Relaxed structures: Ti(0001) on BaO-ended BaZrO3(001) (cubic perovskite structure)

The metal film is strained to fit the substrate, and the learned potential PET-MAD placed it. DFT then relaxed the substrate's upper half and the film's two nearest planes, with the rest of the film rigid.

The substrate's slab alone (10 Ba, 30 O and 10 Zr atoms), relaxed in r2SCAN+rVV10:
50
Lattice="4.1933 4.1933 0 -12.5798 8.3866 0 0 0 26.9016" pbc="T T F"
Zr -2.096 2.097 5.516
O 0 2.097 5.503
Zr 2.097 2.097 5.516
O -6.29 4.193 5.5
O -2.097 4.193 5.5
O 2.096 4.193 5.5
O -8.387 6.29 5.503
Zr -6.29 6.29 5.516
O -4.193 6.29 5.503
Zr -2.096 6.29 5.516
O 0 6.29 5.503
O -10.483 8.386 5.5
O -6.29 8.386 5.5
O -8.387 10.483 5.503
Zr -6.29 10.483 5.516
Ba 0 0 7.491
O -2.097 2.097 7.491
O 2.097 2.097 7.491
Ba -4.193 4.193 7.491
Ba 0 4.193 7.491
O -6.29 6.29 7.491
O -2.097 6.29 7.491
Ba -8.387 8.387 7.491
Ba -4.193 8.387 7.491
O -6.29 10.483 7.491
O 0.001 2.092 9.602
O -2.094 4.195 9.61
O -8.387 6.28 9.608
O -10.478 8.387 9.61
Zr -2.095 2.1 9.667
Zr 2.095 2.097 9.669
O -6.282 4.191 9.666
O 2.094 4.194 9.68
Zr -6.29 6.294 9.673
O -4.197 6.294 9.671
Zr -2.097 6.286 9.676
O 0.005 6.294 9.654
O -6.296 8.389 9.653
O -8.386 10.488 9.683
Zr -6.288 10.486 9.666
Ba -0.02 4.174 11.55
Ba 0.021 0.029 11.551
Ba -4.212 4.18 11.561
Ba -8.404 8.365 11.551
Ba -4.187 8.423 11.559
O 2.025 2.031 11.694
O -2.033 2.16 11.69
O -2.065 6.25 11.703
O -6.363 6.285 11.703
O -6.217 10.528 11.692

The substrate's slab alone (10 Ba, 30 O and 10 Zr atoms), relaxed in r2SCAN+rVV10:
50
Lattice="4.1933 4.1933 0 -12.5798 8.3866 0 0 0 26.9016" pbc="T T F"
Zr -2.096 2.097 5.516
O 0 2.097 5.503
Zr 2.097 2.097 5.516
O -6.29 4.193 5.5
O -2.097 4.193 5.5
O 2.096 4.193 5.5
O -8.387 6.29 5.503
Zr -6.29 6.29 5.516
O -4.193 6.29 5.503
Zr -2.096 6.29 5.516
O 0 6.29 5.503
O -10.483 8.386 5.5
O -6.29 8.386 5.5
O -8.387 10.483 5.503
Zr -6.29 10.483 5.516
Ba 0 0 7.491
O -2.097 2.097 7.491
O 2.097 2.097 7.491
Ba -4.193 4.193 7.491
Ba 0 4.193 7.491
O -6.29 6.29 7.491
O -2.097 6.29 7.491
Ba -8.387 8.387 7.491
Ba -4.193 8.387 7.491
O -6.29 10.483 7.491
O 0 2.095 9.644
O -6.29 4.193 9.643
O -2.096 4.193 9.643
O 2.097 4.193 9.643
O -8.386 6.289 9.644
O -4.193 6.289 9.643
O 0 6.288 9.644
O -10.483 8.386 9.643
O -6.29 8.386 9.643
O -8.386 10.482 9.644
Zr -2.098 2.101 9.67
Zr 2.095 2.1 9.67
Zr -6.291 6.294 9.67
Zr -2.098 6.294 9.67
Zr -6.291 10.487 9.67
Ba -0.007 0.019 11.556
Ba -4.2 4.212 11.556
Ba -0.007 4.212 11.556
Ba -8.393 8.405 11.556
Ba -4.2 8.405 11.556
O -2.091 2.08 11.696
O -6.284 6.274 11.696
O -2.091 6.274 11.696
O -10.477 10.467 11.696
O -6.284 10.467 11.696

The strained film alone (48 Ti atoms), relaxed in r2SCAN+rVV10:
48
Lattice="4.1933 4.1933 0 -12.5798 8.3866 0 0 0 26.9016" pbc="T T F"
Ti 1.866 2.04 13.95
Ti -0.93 2.739 13.95
Ti -3.725 3.438 13.95
Ti 3.962 4.137 13.95
Ti 1.167 4.836 13.95
Ti -1.629 5.535 13.95
Ti -4.424 6.234 13.95
Ti -7.22 6.933 13.95
Ti -10.015 7.631 13.95
Ti -2.328 8.33 13.95
Ti -5.123 9.029 13.95
Ti -7.919 9.728 13.95
Ti 0.289 1.519 16.121
Ti -2.506 2.217 16.121
Ti 2.386 3.615 16.121
Ti -0.41 4.314 16.121
Ti -3.205 5.013 16.121
Ti -6.001 5.712 16.121
Ti -8.796 6.411 16.121
Ti -1.109 7.11 16.121
Ti -3.904 7.808 16.121
Ti -6.7 8.507 16.121
Ti -9.495 9.206 16.121
Ti -7.399 11.303 16.121
Ti 1.817 2.093 18.538
Ti -0.979 2.792 18.538
Ti -3.774 3.491 18.538
Ti 3.913 4.19 18.538
Ti 1.118 4.888 18.538
Ti -1.678 5.587 18.538
Ti -4.473 6.286 18.538
Ti -7.269 6.985 18.538
Ti -10.064 7.684 18.538
Ti -2.377 8.383 18.538
Ti -5.172 9.082 18.538
Ti -7.968 9.781 18.538
Ti 0.186 1.627 20.851
Ti -2.61 2.326 20.851
Ti 2.283 3.724 20.851
Ti -0.513 4.423 20.851
Ti -3.308 5.121 20.851
Ti -6.104 5.82 20.851
Ti -8.899 6.519 20.851
Ti -1.212 7.218 20.851
Ti -4.007 7.917 20.851
Ti -6.803 8.616 20.851
Ti -9.598 9.315 20.851
Ti -7.502 11.411 20.851
